Relaxed structures: F-43m ZnS(110) on Cmc21 Ge2ON2(110)

4 cells of ZnS(110) on 3 of Ge2ON2(110), with [001] along [1-10]; the film is strained by +1.8% and +0.9% in the plane and −1.0% along its normal. The learned potential PET-MAD placed the film on the substrate, for up to three pairs of terminations. DFT then relaxed up to 6 Å on each side of the interface, with the rest of the substrate held and the rest of the film rigid, and the same atoms of each slab alone.

The interface (48 Ge, 48 N, 24 O, 40 S and 40 Zn atoms), relaxed in r2SCAN+rVV10:
200
Lattice="0 5.4668 0 -15.3273 0 0 0 0 50.4" pbc="T T F"
N -14.592 2.428 6.721
N -9.483 2.428 6.721
N -4.374 2.428 6.721
Ge -12.966 2.766 7.147
Ge -7.857 2.766 7.147
Ge -2.748 2.766 7.147
O -12.248 4.341 7.157
O -7.139 4.341 7.157
O -2.03 4.341 7.157
N -11.974 1.556 7.995
N -6.865 1.556 7.995
N -1.756 1.556 7.995
Ge -15.279 1.735 8.226
Ge -10.17 1.735 8.226
Ge -5.061 1.735 8.226
Ge -12.754 5.447 8.472
Ge -7.645 5.447 8.472
Ge -2.536 5.447 8.472
N -14.547 0.107 8.728
N -9.438 0.107 8.728
N -4.329 0.107 8.728
O -14.951 2.779 9.642
O -9.842 2.779 9.642
O -4.733 2.779 9.642
Ge -15.309 4.463 9.979
Ge -10.199 4.463 9.979
Ge -5.09 4.463 9.979
N -11.994 4.806 9.998
N -6.885 4.806 9.998
N -1.776 4.806 9.998
N -14.55 4.809 11.608
N -9.441 4.809 11.608
N -4.332 4.809 11.608
Ge -12.757 5.132 11.634
Ge -7.648 5.132 11.634
Ge -2.538 5.132 11.634
O -12.311 1.32 12.04
O -7.202 1.32 12.04
O -2.093 1.32 12.04
N -11.995 4.025 12.878
N -6.886 4.025 12.878
N -1.777 4.025 12.878
Ge -15.311 4.192 13.155
Ge -10.202 4.192 13.155
Ge -5.093 4.192 13.155
Ge -12.757 2.423 13.338
Ge -7.648 2.423 13.338
Ge -2.538 2.423 13.338
N -14.55 2.591 13.615
N -9.441 2.591 13.615
N -4.332 2.591 13.615
O -14.866 5.295 14.454
O -9.757 5.295 14.454
O -4.647 5.295 14.454
Ge -15.311 1.484 14.859
Ge -10.202 1.484 14.859
Ge -5.093 1.484 14.859
N -11.995 1.806 14.885
N -6.886 1.806 14.885
N -1.777 1.806 14.885
N -14.55 1.789 16.497
N -9.441 1.789 16.497
N -4.332 1.789 16.497
Ge -12.757 2.111 16.523
Ge -7.648 2.111 16.523
Ge -2.538 2.111 16.523
O -12.311 3.766 16.929
O -7.202 3.766 16.929
O -2.093 3.766 16.929
N -11.995 1.004 17.767
N -6.886 1.004 17.767
N -1.777 1.004 17.767
Ge -15.311 1.171 18.044
Ge -10.202 1.171 18.044
Ge -5.093 1.171 18.044
Ge -12.757 4.87 18.227
Ge -7.648 4.87 18.227
Ge -2.538 4.87 18.227
N -14.55 5.037 18.504
N -9.441 5.037 18.504
N -4.332 5.037 18.504
O -14.866 2.275 19.343
O -9.757 2.275 19.343
O -4.647 2.275 19.343
Ge -15.311 3.93 19.748
Ge -10.202 3.93 19.748
Ge -5.093 3.93 19.748
N -6.888 4.231 19.755
N -11.99 4.32 19.803
N -1.769 4.255 19.759
N -14.552 4.162 21.418
N -9.443 4.229 21.385
N -4.304 4.241 21.366
Ge -7.652 4.578 21.379
Ge -2.517 4.597 21.383
Ge -12.764 4.547 21.463
O -7.126 0.75 21.731
O -2.082 0.791 21.752
O -12.425 0.693 22.072
N -11.995 3.391 22.631
N -6.875 3.489 22.61
N -1.774 3.486 22.623
Ge -10.201 3.491 22.893
Ge -5.094 3.592 22.872
Ge -7.551 1.85 23.043
Ge -2.584 1.898 23.032
Ge -15.317 3.586 22.984
N -9.336 1.914 23.259
N -4.376 1.968 23.3
Ge -12.711 1.862 23.375
N -14.529 2.071 23.741
O -9.758 4.569 24.225
O -4.612 4.642 24.203
O -14.955 4.768 24.252
Ge -10.059 0.802 24.503
Ge -5.136 0.819 24.514
N -6.84 1.33 24.611
N -1.97 1.42 24.635
Ge -0.274 0.866 24.654
N -11.613 1.646 24.788
Zn -7.125 1.927 26.432
Zn -2.647 1.774 26.454
S -9.18 0.845 26.678
Zn -11.365 1.921 26.739
S -4.778 0.895 26.76
S -12.741 0.102 26.881
S -0.757 0.552 26.973
Zn -14.189 1.568 27.569
S -6.937 3.358 28.303
S -3.006 3.266 28.378
Zn -4.932 4.617 28.366
Zn -8.915 4.658 28.357
S -10.773 3.251 28.558
Zn -1.117 4.488 28.685
S -14.492 3.3 28.875
Zn -12.577 4.614 28.877
S -8.772 0.512 30.35
S -4.999 0.529 30.335
Zn -3.118 1.937 30.347
Zn -6.897 1.957 30.299
Zn -10.631 1.898 30.433
S -1.211 0.534 30.46
S -12.598 0.631 30.592
Zn -14.607 1.781 30.599
S -14.559 3.277 32.312
S -10.727 3.277 32.312
S -6.896 3.277 32.312
S -3.064 3.277 32.312
Zn -12.643 4.627 32.313
Zn -8.811 4.627 32.313
Zn -4.979 4.627 32.313
Zn -1.148 4.627 32.313
S -12.643 0.543 34.193
S -8.811 0.543 34.193
S -4.98 0.543 34.193
S -1.148 0.543 34.193
Zn -14.559 1.894 34.193
Zn -10.727 1.894 34.193
Zn -6.895 1.894 34.193
Zn -3.064 1.894 34.193
S -14.559 3.277 36.073
S -10.727 3.277 36.073
S -6.896 3.277 36.073
S -3.064 3.277 36.073
Zn -12.643 4.627 36.073
Zn -8.811 4.627 36.073
Zn -4.979 4.627 36.073
Zn -1.148 4.627 36.073
S -12.643 0.543 37.953
S -8.811 0.543 37.953
S -4.98 0.543 37.953
S -1.148 0.543 37.953
Zn -14.559 1.894 37.953
Zn -10.727 1.894 37.953
Zn -6.895 1.894 37.953
Zn -3.064 1.894 37.953
S -14.558 3.261 39.85
S -10.726 3.261 39.85
S -6.894 3.261 39.85
S -3.062 3.261 39.85
Zn -12.642 4.619 39.806
Zn -8.81 4.619 39.806
Zn -4.978 4.619 39.806
Zn -1.146 4.619 39.806
S -12.642 0.542 41.699
S -8.81 0.542 41.699
S -4.978 0.542 41.699
S -1.146 0.542 41.699
Zn -14.557 1.893 41.787
Zn -10.725 1.893 41.787
Zn -6.893 1.893 41.787
Zn -3.062 1.893 41.787
Zn -12.645 4.244 43.138
Zn -8.813 4.244 43.138
Zn -4.981 4.244 43.138
Zn -1.15 4.244 43.138
S -14.56 3.197 43.692
S -10.728 3.197 43.692
S -6.896 3.197 43.692
S -3.064 3.197 43.692

The strained slab of F-43m ZnS(110) alone (40 S and 40 Zn atoms), relaxed in r2SCAN+rVV10:
80
Lattice="0 5.4668 0 -15.3273 0 0 0 0 30.24" pbc="T T F"
S -12.649 0.465 6.56
S -8.817 0.464 6.56
S -4.984 0.464 6.56
S -1.152 0.465 6.561
Zn -14.565 1.513 7.111
Zn -10.733 1.513 7.111
Zn -6.901 1.512 7.111
Zn -3.069 1.513 7.112
Zn -12.644 4.628 8.466
Zn -8.812 4.628 8.467
Zn -4.981 4.627 8.467
Zn -1.149 4.628 8.467
S -14.561 3.277 8.556
S -10.729 3.276 8.556
S -6.898 3.276 8.556
S -3.066 3.278 8.556
S -12.644 0.527 10.406
S -8.813 0.527 10.407
S -4.981 0.527 10.406
S -1.149 0.528 10.406
Zn -14.559 1.885 10.447
Zn -10.727 1.884 10.447
Zn -6.895 1.884 10.447
Zn -3.064 1.885 10.447
S -14.56 3.28 12.301
S -10.728 3.28 12.301
S -6.896 3.28 12.301
S -3.064 3.28 12.301
Zn -12.644 4.63 12.301
Zn -8.812 4.63 12.301
Zn -4.98 4.63 12.301
Zn -1.148 4.63 12.301
S -12.644 0.547 14.182
S -8.812 0.547 14.182
S -4.98 0.547 14.182
S -1.148 0.547 14.182
Zn -14.559 1.897 14.182
Zn -10.728 1.897 14.182
Zn -6.896 1.897 14.182
Zn -3.064 1.897 14.182
S -14.56 3.28 16.062
S -10.728 3.28 16.062
S -6.896 3.28 16.062
S -3.064 3.28 16.062
Zn -12.644 4.63 16.062
Zn -8.812 4.63 16.062
Zn -4.98 4.63 16.062
Zn -1.148 4.63 16.062
S -12.644 0.547 17.942
S -8.812 0.547 17.942
S -4.98 0.547 17.942
S -1.148 0.547 17.942
Zn -14.559 1.897 17.942
Zn -10.728 1.897 17.942
Zn -6.896 1.897 17.942
Zn -3.064 1.897 17.942
S -14.558 3.264 19.839
S -10.726 3.264 19.839
S -6.894 3.264 19.839
S -3.063 3.264 19.839
Zn -12.642 4.622 19.795
Zn -8.81 4.622 19.795
Zn -4.979 4.622 19.795
Zn -1.147 4.622 19.795
S -12.642 0.545 21.688
S -8.81 0.545 21.688
S -4.979 0.545 21.688
S -1.147 0.545 21.688
Zn -14.557 1.896 21.776
Zn -10.726 1.896 21.776
Zn -6.894 1.896 21.776
Zn -3.062 1.896 21.776
Zn -12.645 4.247 23.127
Zn -8.814 4.247 23.127
Zn -4.982 4.247 23.127
Zn -1.15 4.247 23.127
S -14.56 3.2 23.68
S -10.728 3.2 23.68
S -6.897 3.2 23.68
S -3.065 3.2 23.68
